Relaxed structures: P-3m1 ZrS2(0001) on Pbam Ca2SnO4(010)

3 cells of ZrS2(0001) on 2 of Ca2SnO4(010), with [01-10] along [001]; the film is strained by +4.2% and +2.6% in the plane and −1.9% along its normal. The learned potential PET-MAD placed the film on the substrate, for up to three pairs of terminations. DFT then relaxed up to 6 Å on each side of the interface, with the rest of the substrate held and the rest of the film rigid, and the same atoms of each slab alone.

The interface (16 Ca, 32 O, 24 S, 8 Sn and 12 Zr atoms), relaxed in r2SCAN+rVV10:
92
Lattice="-6.5358 0 0 -3.2679 -5.7479 0 0 0 53.76" pbc="T T F"
O -6.536 -4.664 6.603
O -3.268 -4.664 6.603
Sn -4.903 -0.036 7.214
Sn -1.635 -0.036 7.214
O -6.536 -1.327 7.582
O -3.268 -1.327 7.582
Ca -6.536 -3.281 8.784
Ca -3.268 -3.281 8.784
O -8.171 -4.953 9.038
O -4.904 -4.953 9.038
O -4.904 -2.093 10.05
O -1.636 -2.093 10.05
Ca -6.537 -0.406 10.236
Ca -3.269 -0.406 10.236
O -6.536 -4.179 11.482
O -3.268 -4.179 11.482
Sn -4.902 -2.874 11.924
Sn -1.634 -2.874 11.924
O -6.536 -1.569 12.399
O -3.268 -1.569 12.399
Ca -6.536 -5.345 13.683
Ca -3.268 -5.345 13.683
O -8.17 -3.66 13.794
O -4.902 -3.66 13.794
O -4.902 -0.786 14.894
O -1.634 -0.786 14.894
Ca -6.536 -2.471 15.005
Ca -3.268 -2.471 15.005
O -6.536 -4.443 16.289
O -3.268 -4.443 16.289
Sn -4.902 0 16.764
Sn -1.634 0 16.764
O -6.536 -1.305 17.239
O -3.268 -1.305 17.239
Ca -6.536 -3.277 18.523
Ca -3.268 -3.277 18.523
O -8.17 -4.962 18.634
O -4.902 -4.962 18.634
O -4.903 -2.095 19.69
O -1.635 -2.074 19.751
Ca -6.529 -0.397 19.835
Ca -3.277 -0.396 19.851
O -6.548 -4.163 21.138
O -3.261 -4.161 21.139
Sn -4.91 -2.877 21.559
Sn -1.625 -2.83 21.622
O -6.474 -1.546 22.046
O -3.337 -1.543 22.05
Ca -3.3 -5.303 23.334
Ca -6.497 -5.251 23.425
O -8.17 -3.655 23.488
O -4.915 -3.569 23.482
O -1.623 -0.776 24.161
Ca -3.232 -2.255 24.4
Ca -6.591 -2.275 24.643
O -4.829 -0.72 25.162
S -6.77 -4.209 26.755
S -3.591 -2.898 26.936
S -0.708 -0.74 26.948
Zr -4.762 -0.62 27.181
Zr -4.808 -4.58 28.541
Zr -8.021 -2.633 28.551
S -9.021 -4.746 29.464
S -2.873 -0.73 29.455
S -5.823 -2.609 29.653
S -6.958 -4.54 32.605
S -3.691 -2.624 32.605
S -0.423 -0.708 32.605
Zr -4.774 -4.539 33.991
Zr -1.506 -2.623 33.991
Zr -4.774 -0.707 33.991
S -2.592 -4.539 35.377
S -5.86 -2.623 35.377
S -2.592 -0.707 35.377
S -6.958 -4.54 38.353
S -3.691 -2.624 38.353
S -0.423 -0.708 38.353
Zr -4.774 -4.539 39.739
Zr -1.506 -2.623 39.739
Zr -4.774 -0.707 39.739
S -2.592 -4.539 41.124
S -5.86 -2.623 41.124
S -2.592 -0.707 41.124
S -6.943 -4.533 44.068
S -3.675 -2.617 44.068
S -0.407 -0.701 44.068
Zr -4.76 -4.54 45.45
Zr -1.492 -2.624 45.45
Zr -4.76 -0.708 45.45
S -9.107 -4.532 46.83
S -5.839 -2.616 46.83
S -2.572 -0.701 46.83

The strained slab of P-3m1 ZrS2(0001) alone (24 S and 12 Zr atoms), relaxed in r2SCAN+rVV10:
36
Lattice="-6.5358 0 0 -3.2679 -5.7479 0 0 0 33.6" pbc="T T F"
S -6.971 -4.356 6.839
S -3.703 -2.439 6.839
S -0.435 -0.523 6.839
Zr -4.783 -4.359 8.221
Zr -1.515 -2.443 8.221
Zr -4.783 -0.527 8.221
S -2.601 -4.356 9.603
S -5.869 -2.439 9.603
S -2.601 -0.523 9.603
S -6.948 -4.355 12.536
S -3.68 -2.439 12.536
S -0.412 -0.523 12.536
Zr -4.764 -4.354 13.922
Zr -1.496 -2.438 13.922
Zr -4.764 -0.522 13.922
S -2.582 -4.354 15.307
S -5.85 -2.438 15.307
S -2.582 -0.522 15.307
S -6.948 -4.355 18.283
S -3.68 -2.439 18.283
S -0.412 -0.523 18.283
Zr -4.764 -4.354 19.669
Zr -1.496 -2.438 19.669
Zr -4.764 -0.522 19.669
S -2.582 -4.354 21.055
S -5.85 -2.438 21.055
S -2.582 -0.522 21.055
S -6.933 -4.349 23.999
S -3.665 -2.433 23.999
S -0.397 -0.517 23.999
Zr -4.75 -4.355 25.381
Zr -1.482 -2.439 25.381
Zr -4.75 -0.523 25.381
S -2.561 -4.348 26.761
S -5.829 -2.432 26.761
S -2.561 -0.516 26.761

The interface (16 Ca, 32 O, 24 S, 8 Sn and 12 Zr atoms), relaxed in r2SCAN+rVV10:
92
Lattice="-6.5358 0 0 -3.2679 -5.7479 0 0 0 53.76" pbc="T T F"
O -4.905 -1.869 6.555
O -1.637 -1.869 6.555
Ca -6.538 -0.511 6.792
Ca -3.27 -0.511 6.792
O -6.536 -4.233 7.86
O -3.268 -4.233 7.86
Sn -8.17 -2.897 8.29
Sn -4.902 -2.897 8.29
O -6.537 -1.609 8.871
O -3.268 -1.609 8.871
Ca -6.535 -5.338 10.112
Ca -3.267 -5.338 10.112
O -8.17 -3.673 10.172
O -4.902 -3.673 10.172
O -4.903 -0.788 11.289
O -1.635 -0.788 11.289
Ca -6.536 -2.471 11.386
Ca -3.268 -2.471 11.386
O -6.536 -4.443 12.669
O -3.268 -4.443 12.669
Sn -4.902 0 13.144
Sn -1.634 0 13.144
O -6.536 -1.305 13.62
O -3.268 -1.305 13.62
Ca -6.536 -3.277 14.903
Ca -3.268 -3.277 14.903
O -8.17 -4.962 15.015
O -4.902 -4.962 15.015
O -4.902 -2.088 16.114
O -1.634 -2.088 16.114
Ca -6.536 -0.403 16.226
Ca -3.268 -0.403 16.226
O -6.536 -4.179 17.509
O -3.268 -4.179 17.509
Sn -4.902 -2.874 17.985
Sn -1.634 -2.874 17.985
O -6.536 -1.569 18.46
O -3.268 -1.569 18.46
Ca -6.537 -5.343 19.767
Ca -3.268 -5.34 19.765
O -8.17 -3.659 19.847
O -4.902 -3.659 19.847
Ca -6.537 -2.462 21.015
Ca -3.268 -2.465 21.029
O -4.904 -0.794 20.981
O -1.633 -0.792 20.977
O -6.538 -4.478 22.282
O -3.267 -4.472 22.293
Sn -4.905 -0.02 22.863
Sn -1.632 -0.018 22.859
O -6.54 -1.345 23.29
O -3.266 -1.347 23.285
Ca -6.54 -3.368 24.341
Ca -3.267 -3.351 24.396
O -8.177 -4.754 24.606
O -4.901 -4.74 24.598
S -3.535 -5.609 27.217
S -3.472 -1.82 27.185
S -6.735 -3.639 27.261
Zr -7.872 -5.616 28.474
Zr -4.551 -3.716 28.667
Zr -1.285 -1.742 28.659
S -5.711 -5.611 29.977
S -2.362 -3.714 29.978
S -5.621 -1.745 29.983
S -3.465 -5.615 32.976
S -6.733 -3.699 32.976
S -3.465 -1.783 32.976
Zr -7.817 -5.614 34.362
Zr -4.549 -3.698 34.362
Zr -1.281 -1.782 34.362
S -5.635 -5.615 35.748
S -2.367 -3.699 35.748
S -5.634 -1.783 35.748
S -3.465 -5.615 38.724
S -6.733 -3.699 38.724
S -3.465 -1.783 38.724
Zr -7.817 -5.614 40.109
Zr -4.549 -3.698 40.109
Zr -1.281 -1.782 40.109
S -5.635 -5.615 41.495
S -2.367 -3.699 41.495
S -5.634 -1.783 41.495
S -3.45 -5.609 44.439
S -6.718 -3.693 44.439
S -3.45 -1.777 44.439
Zr -7.803 -5.615 45.821
Zr -4.535 -3.699 45.821
Zr -1.267 -1.783 45.821
S -5.614 -5.608 47.201
S -2.346 -3.692 47.201
S -5.614 -1.776 47.201

The interface (16 Ca, 32 O, 24 S, 8 Sn and 12 Zr atoms), relaxed in r2SCAN+rVV10:
92
Lattice="-6.5358 0 0 -3.2679 -5.7479 0 0 0 53.76" pbc="T T F"
O -8.17 -5.042 6.825
O -4.902 -5.042 6.825
Ca -6.535 -3.573 6.827
Ca -3.267 -3.573 6.827
O -4.902 -2.159 7.804
O -1.634 -2.159 7.804
Ca -6.535 -0.454 7.953
Ca -3.267 -0.454 7.953
O -6.537 -4.192 9.273
O -3.269 -4.192 9.273
Sn -8.17 -2.888 9.709
Sn -4.902 -2.888 9.709
O -6.536 -1.583 10.183
O -3.268 -1.583 10.183
Ca -6.536 -5.345 11.466
Ca -3.268 -5.345 11.466
O -8.17 -3.66 11.577
O -4.902 -3.66 11.577
O -4.902 -0.786 12.677
O -1.634 -0.786 12.677
Ca -6.536 -2.471 12.788
Ca -3.268 -2.471 12.788
O -6.536 -4.443 14.072
O -3.268 -4.443 14.072
Sn -4.902 0 14.547
Sn -1.634 0 14.547
O -6.536 -1.305 15.022
O -3.268 -1.305 15.022
Ca -6.536 -3.277 16.306
Ca -3.268 -3.277 16.306
O -8.17 -4.962 16.418
O -4.902 -4.962 16.418
O -4.902 -2.088 17.517
O -1.634 -2.088 17.517
Ca -6.536 -0.403 17.629
Ca -3.268 -0.403 17.629
O -6.536 -4.179 18.912
O -3.268 -4.179 18.912
Sn -4.902 -2.874 19.387
Sn -1.634 -2.874 19.387
O -6.537 -1.57 19.832
O -3.265 -1.569 19.828
Ca -6.528 -5.349 21.087
Ca -3.269 -5.35 21.089
O -8.169 -3.657 21.264
O -4.898 -3.656 21.262
O -4.891 -0.791 22.261
O -1.635 -0.793 22.296
Ca -6.531 -2.477 22.524
Ca -3.264 -2.479 22.527
O -6.528 -4.452 23.736
O -3.266 -4.444 23.744
Sn -8.162 -5.718 24.087
Sn -4.894 -5.729 24.139
O -6.509 -1.153 24.619
O -3.277 -1.148 24.673
S -8.213 -3.791 26.94
S -4.927 -5.525 26.984
S -5.068 -1.809 27.037
Zr -2.809 -1.819 28.118
Zr -9.294 -5.633 28.478
Zr -6.062 -3.674 28.457
S -7.089 -5.68 29.723
S -3.834 -3.663 29.731
S -7.247 -1.787 29.724
S -4.939 -5.635 32.735
S -8.207 -3.719 32.735
S -4.939 -1.803 32.735
Zr -9.291 -5.634 34.12
Zr -6.023 -3.718 34.12
Zr -2.755 -1.802 34.12
S -7.109 -5.635 35.506
S -3.841 -3.719 35.506
S -7.109 -1.803 35.506
S -4.939 -5.635 38.482
S -8.207 -3.719 38.482
S -4.939 -1.803 38.482
Zr -9.291 -5.634 39.868
Zr -6.023 -3.718 39.868
Zr -2.755 -1.802 39.868
S -7.109 -5.635 41.253
S -3.841 -3.719 41.253
S -7.109 -1.803 41.253
S -4.924 -5.629 44.197
S -8.192 -3.713 44.197
S -4.924 -1.797 44.197
Zr -9.277 -5.635 45.58
Zr -6.009 -3.719 45.58
Zr -2.741 -1.803 45.58
S -7.088 -5.628 46.959
S -3.821 -3.712 46.959
S -7.088 -1.796 46.959
